Relaxed structures from a DFT study of the (10-14)[1-210] symmetric tilt grain boundary in hcp Ti

They can include metastable forms and reference structures, such as a clean host or a free molecule. Learned potentials proposed many of the starting structures, and made any amorphous part.

One form of the boundary (Ti48), relaxed in r2SCAN:
{"group": "Pmn2_1", "cell": {"a": 2.936, "b": 11.177, "c": 25.476}, "sites": [["Ti", "2a", 0, 0.0512, 0.4923], ["Ti", "2a", 0, 0.1628, 0.026], ["Ti", "2a", 0, 0.1712, 0.7517], ["Ti", "2a", 0, 0.2161, 0.1382], ["Ti", "2a", 0, 0.2298, 0.6541], ["Ti", "2a", 0, 0.232, 0.3497], ["Ti", "2a", 0, 0.2659, 0.2448], ["Ti", "2a", 0, 0.3401, 0.8472], ["Ti", "2a", 0, 0.3857, 0.9705], ["Ti", "2a", 0, 0.4129, 0.5131], ["Ti", "2a", 0, 0.4643, 0.4011], ["Ti", "2a", 0, 0.5615, 0.7989], ["Ti", "2a", 0, 0.5725, 0.1127], ["Ti", "2a", 0, 0.5763, 0.6812], ["Ti", "2a", 0, 0.6104, 0.2354], ["Ti", "2a", 0, 0.636, 0.5704], ["Ti", "2a", 0, 0.7399, 0.9467], ["Ti", "2a", 0, 0.7901, 0.059], ["Ti", "2a", 0, 0.8119, 0.4308], ["Ti", "2a", 0, 0.8829, 0.3365], ["Ti", "2a", 0, 0.933, 0.786], ["Ti", "2a", 0, 0.9627, 0.9001], ["Ti", "2a", 0, 0.9942, 0.1897], ["Ti", "2a", 0, 0.9966, 0.5953]]}

One form of the boundary (Ti46), relaxed in r2SCAN:
{"group": "P2_1", "cell": {"a": 2.936, "b": 24.259, "c": 11.177, "beta": 90.0}, "sites": [["Ti", "2a", 0.0447, 0.3338, 0.778], ["Ti", "2a", 0.1292, 0.6745, 0.4304], ["Ti", "2a", 0.1355, 0.5031, 0.6059], ["Ti", "2a", 0.1507, 0.4466, 0.826], ["Ti", "2a", 0.1521, 0.5872, 0.0078], ["Ti", "2a", 0.1536, 0.6861, 0.0761], ["Ti", "2a", 0.1617, 0.6233, 0.656], ["Ti", "2a", 0.1647, 0.524, 0.2461], ["Ti", "2a", 0.1783, 0.4113, 0.1902], ["Ti", "2a", 0.2051, 0.3522, 0.3974], ["Ti", "2a", 0.2135, 0.2761, 0.996], ["Ti", "2a", 0.2296, 0.7886, 0.4498], ["Ti", "2a", 0.27, 0.805, 0.7992], ["Ti", "2a", 0.3001, 0.23, 0.3674], ["Ti", "2a", 0.3163, 0.9553, 0.5985], ["Ti", "2a", 0.336, 0.1225, 0.7672], ["Ti", "2a", 0.3419, 0.9878, 0.9654], ["Ti", "2a", 0.3463, 0.049, 0.1923], ["Ti", "2a", 0.3493, 0.875, 0.0134], ["Ti", "2a", 0.3638, 0.0729, 0.5463], ["Ti", "2a", 0.3798, 0.1767, 0.1447], ["Ti", "2a", 0.4124, 0.8998, 0.381], ["Ti", "2a", 0.4304, 0.238, 0.7437]]}

One form of the boundary (Ti48), relaxed in r2SCAN:
{"group": "Pmn2_1", "cell": {"a": 2.936, "b": 11.177, "c": 25.476}, "sites": [["Ti", "2a", 0, 0.0614, 0.6606], ["Ti", "2a", 0, 0.0723, 0.3468], ["Ti", "2a", 0, 0.0764, 0.7784], ["Ti", "2a", 0, 0.1103, 0.2242], ["Ti", "2a", 0, 0.1362, 0.8891], ["Ti", "2a", 0, 0.2398, 0.5129], ["Ti", "2a", 0, 0.2899, 0.4005], ["Ti", "2a", 0, 0.312, 0.0286], ["Ti", "2a", 0, 0.3831, 0.123], ["Ti", "2a", 0, 0.433, 0.6736], ["Ti", "2a", 0, 0.4625, 0.5594], ["Ti", "2a", 0, 0.4939, 0.2698], ["Ti", "2a", 0, 0.4968, 0.8642], ["Ti", "2a", 0, 0.5514, 0.9672], ["Ti", "2a", 0, 0.6626, 0.4335], ["Ti", "2a", 0, 0.6715, 0.7077], ["Ti", "2a", 0, 0.7159, 0.3213], ["Ti", "2a", 0, 0.73, 0.8054], ["Ti", "2a", 0, 0.7321, 0.1098], ["Ti", "2a", 0, 0.766, 0.2146], ["Ti", "2a", 0, 0.8399, 0.6122], ["Ti", "2a", 0, 0.8856, 0.489], ["Ti", "2a", 0, 0.9131, 0.9464], ["Ti", "2a", 0, 0.9644, 0.0584]]}

One form of the boundary (Ti48), relaxed in r2SCAN:
{"group": "Pmn2_1", "cell": {"a": 2.936, "b": 11.177, "c": 25.48}, "sites": [["Ti", "2a", 0, 0.0377, 0.0709], ["Ti", "2a", 0, 0.0683, 0.1842], ["Ti", "2a", 0, 0.1171, 0.6343], ["Ti", "2a", 0, 0.1864, 0.5392], ["Ti", "2a", 0, 0.2031, 0.3254], ["Ti", "2a", 0, 0.2111, 0.912], ["Ti", "2a", 0, 0.2594, 0.0248], ["Ti", "2a", 0, 0.3709, 0.4078], ["Ti", "2a", 0, 0.3841, 0.7342], ["Ti", "2a", 0, 0.4236, 0.8588], ["Ti", "2a", 0, 0.4354, 0.172], ["Ti", "2a", 0, 0.4357, 0.2855], ["Ti", "2a", 0, 0.5388, 0.5735], ["Ti", "2a", 0, 0.5863, 0.4583], ["Ti", "2a", 0, 0.6144, 0.0014], ["Ti", "2a", 0, 0.661, 0.1232], ["Ti", "2a", 0, 0.7462, 0.7325], ["Ti", "2a", 0, 0.7647, 0.6212], ["Ti", "2a", 0, 0.7729, 0.3152], ["Ti", "2a", 0, 0.8308, 0.2191], ["Ti", "2a", 0, 0.8346, 0.9434], ["Ti", "2a", 0, 0.9487, 0.4787], ["Ti", "2a", 0, 0.9866, 0.7796], ["Ti", "2a", 0, 0.9973, 0.3769]]}

The cleaved cell (Ti48, net moment 3.9 μB), relaxed in r2SCAN with forces of up to 0.30 eV/Å left:
48
Lattice="2.9357 0 0 0 11.1775 0 0 0 38.4757" pbc="T T F"
Ti 0.733 0.977 6.532
Ti 2.2 9.836 7.526
Ti 0.732 3.451 7.905
Ti 0.732 7.435 8.494
Ti 2.2 1.148 8.839
Ti 2.2 5.158 9.677
Ti 0.732 9.93 9.848
Ti 0.732 2.856 10.665
Ti 2.2 7.638 10.883
Ti 2.2 0.555 11.713
Ti 0.732 5.369 12.083
Ti 0.732 9.409 12.719
Ti 2.2 3.047 13.124
Ti 2.2 7.114 13.776
Ti 0.732 0.736 14.149
Ti 0.733 4.786 14.868
Ti 2.2 9.602 15.179
Ti 2.201 2.479 15.944
Ti 0.732 7.253 16.264
Ti 0.733 0.175 16.957
Ti 2.201 4.921 17.393
Ti 2.199 8.969 17.887
Ti 0.733 2.602 18.448
Ti 0.734 6.713 19.058
Ti 2.201 0.194 19.524
Ti 2.202 4.479 20.216
Ti 2.204 8.622 20.707
Ti 0.734 2.04 21.159
Ti 0.736 6.575 21.881
Ti 0.735 10.758 22.142
Ti 0.735 4.08 22.786
Ti 2.203 8.637 23.437
Ti 2.203 1.754 23.72
Ti 2.203 5.968 24.394
Ti 0.735 10.646 24.909
Ti 0.736 3.802 25.571
Ti 0.735 7.984 25.9
Ti 2.204 1.432 26.39
Ti 2.203 5.879 27.19
Ti 2.202 9.99 27.373
Ti 2.206 3.351 28.299
Ti 0.736 0.851 28.738
Ti 0.734 8.02 28.796
Ti 0.736 5.347 29.705
Ti 2.203 10.053 30.227
Ti 0.739 2.637 30.673
Ti 2.203 7.336 31.145
Ti 2.204 4.706 31.944

The cleaved cell (Ti48, net moment 0.1 μB), relaxed in r2SCAN:
48
Lattice="2.9357 0 0 0 11.1775 0 0 0 38.4757" pbc="T T F"
Ti 0.703 8.158 6.934
Ti 0.703 0.438 7.567
Ti 2.171 5.76 7.81
Ti 2.171 9.571 8.742
Ti 0.703 3.168 8.799
Ti 0.703 7.233 9.613
Ti 2.171 0.948 9.882
Ti 2.171 4.885 10.465
Ti 0.703 9.814 11.101
Ti 0.703 2.675 11.661
Ti 2.171 7.484 12.078
Ti 2.171 0.4 12.782
Ti 0.703 5.18 13.061
Ti 0.703 9.224 13.821
Ti 2.171 2.881 14.151
Ti 2.171 6.885 14.83
Ti 0.703 0.572 15.235
Ti 0.703 4.602 15.9
Ti 2.171 9.402 16.265
Ti 2.171 2.32 16.995
Ti 0.703 7.098 17.345
Ti 0.703 11.162 17.973
Ti 2.171 4.762 18.427
Ti 2.171 8.769 19.047
Ti 0.703 2.539 19.449
Ti 0.703 6.451 20.157
Ti 2.171 0.046 20.402
Ti 2.171 4.346 21.489
Ti 2.171 8.238 21.779
Ti 0.703 1.877 21.966
Ti 0.703 10.416 22.877
Ti 0.703 6.315 23.134
Ti 2.171 1.229 24.138
Ti 0.703 3.796 24.299
Ti 2.171 8.576 24.509
Ti 2.171 5.983 25.695
Ti 0.703 10.736 25.917
Ti 2.171 2.103 26.403
Ti 0.703 8.165 26.97
Ti 0.703 4.236 27.343
Ti 2.171 10.216 28.34
Ti 2.171 6.427 28.713
Ti 0.703 1.499 28.775
Ti 2.171 3.81 29.701
Ti 0.703 8.508 30.017
Ti 2.171 0.154 30.76
Ti 0.703 5.756 30.995
Ti 0.703 2.493 31.541

The cleaved cell (Ti48, net moment 7.5 μB), relaxed in r2SCAN under constraints:
48
Lattice="2.9357 0 0 0 11.1775 0 0 0 38.4757" pbc="T T F"
Ti 2.202 9.323 7.197
Ti 0.734 3.56 7.381
Ti 0.734 6.838 7.848
Ti 2.202 0.92 8.237
Ti 2.202 4.878 9.213
Ti 0.734 9.845 9.385
Ti 0.734 2.503 9.979
Ti 2.202 7.475 10.203
Ti 2.202 0.36 11.198
Ti 0.734 5.2 11.547
Ti 0.734 9.191 12.083
Ti 2.202 2.861 12.521
Ti 2.202 6.939 13.184
Ti 0.734 0.573 13.691
Ti 0.734 4.616 14.221
Ti 2.202 9.358 14.549
Ti 2.202 2.346 15.389
Ti 0.734 7.108 15.679
Ti 0.734 11.139 16.314
Ti 2.202 4.779 16.758
Ti 2.202 8.762 17.408
Ti 0.734 2.569 17.812
Ti 0.734 6.441 18.503
Ti 2.202 0.065 18.719
Ti 2.202 4.355 19.883
Ti 2.202 8.205 20.124
Ti 0.734 1.914 20.299
Ti 0.734 10.429 21.172
Ti 0.734 6.276 21.502
Ti 2.202 1.309 22.46
Ti 0.734 3.801 22.733
Ti 2.202 8.584 22.795
Ti 2.202 5.988 24.104
Ti 0.734 10.76 24.079
Ti 2.202 2.103 24.863
Ti 0.734 8.27 25.266
Ti 0.734 4.311 25.872
Ti 2.202 10.605 26.429
Ti 2.202 6.574 26.882
Ti 0.734 1.805 27.272
Ti 0.734 8.87 28.256
Ti 2.202 3.963 28.423
Ti 2.202 0.083 29.082
Ti 0.734 6.304 29.265
Ti 0.734 2.384 30.178
Ti 2.202 8.302 30.611
Ti 2.202 4.89 31.056
Ti 0.734 10.783 31.279

The cleaved cell (Ti48, net moment 9.9 μB), relaxed in r2SCAN under constraints:
48
Lattice="2.9357 0 0 0 11.1775 0 0 0 38.4757" pbc="T T F"
Ti 2.202 4.692 7.137
Ti 0.734 10.165 7.406
Ti 0.734 2.26 7.931
Ti 2.202 7.461 8.194
Ti 2.202 0.283 9.282
Ti 0.734 5.168 9.334
Ti 0.734 9.057 9.948
Ti 2.202 2.859 10.302
Ti 2.202 6.893 11.098
Ti 0.734 0.573 11.605
Ti 0.734 4.616 12.135
Ti 2.202 9.358 12.463
Ti 2.202 2.346 13.303
Ti 0.734 7.108 13.593
Ti 0.734 11.139 14.228
Ti 2.202 4.779 14.672
Ti 2.202 8.762 15.321
Ti 0.734 2.569 15.726
Ti 0.734 6.441 16.416
Ti 2.202 0.065 16.632
Ti 2.202 4.355 17.797
Ti 2.202 8.205 18.038
Ti 0.734 1.914 18.212
Ti 0.734 10.429 19.086
Ti 0.734 6.276 19.415
Ti 2.202 1.309 20.374
Ti 0.734 3.801 20.646
Ti 2.202 8.584 20.709
Ti 2.202 5.988 22.018
Ti 0.734 10.76 21.993
Ti 2.202 2.103 22.776
Ti 0.734 8.27 23.179
Ti 0.734 4.311 23.786
Ti 2.202 10.605 24.343
Ti 2.202 6.563 24.895
Ti 0.734 1.839 25.193
Ti 0.734 8.848 26.054
Ti 2.202 4.047 26.341
Ti 2.202 0.083 26.902
Ti 0.734 6.35 27.373
Ti 0.734 2.33 28.207
Ti 2.202 8.498 28.558
Ti 2.202 4.637 29.146
Ti 0.734 10.91 29.214
Ti 0.734 6.906 30.303
Ti 2.202 1.698 30.571
Ti 2.202 9.615 31.09
Ti 0.734 4.136 31.338
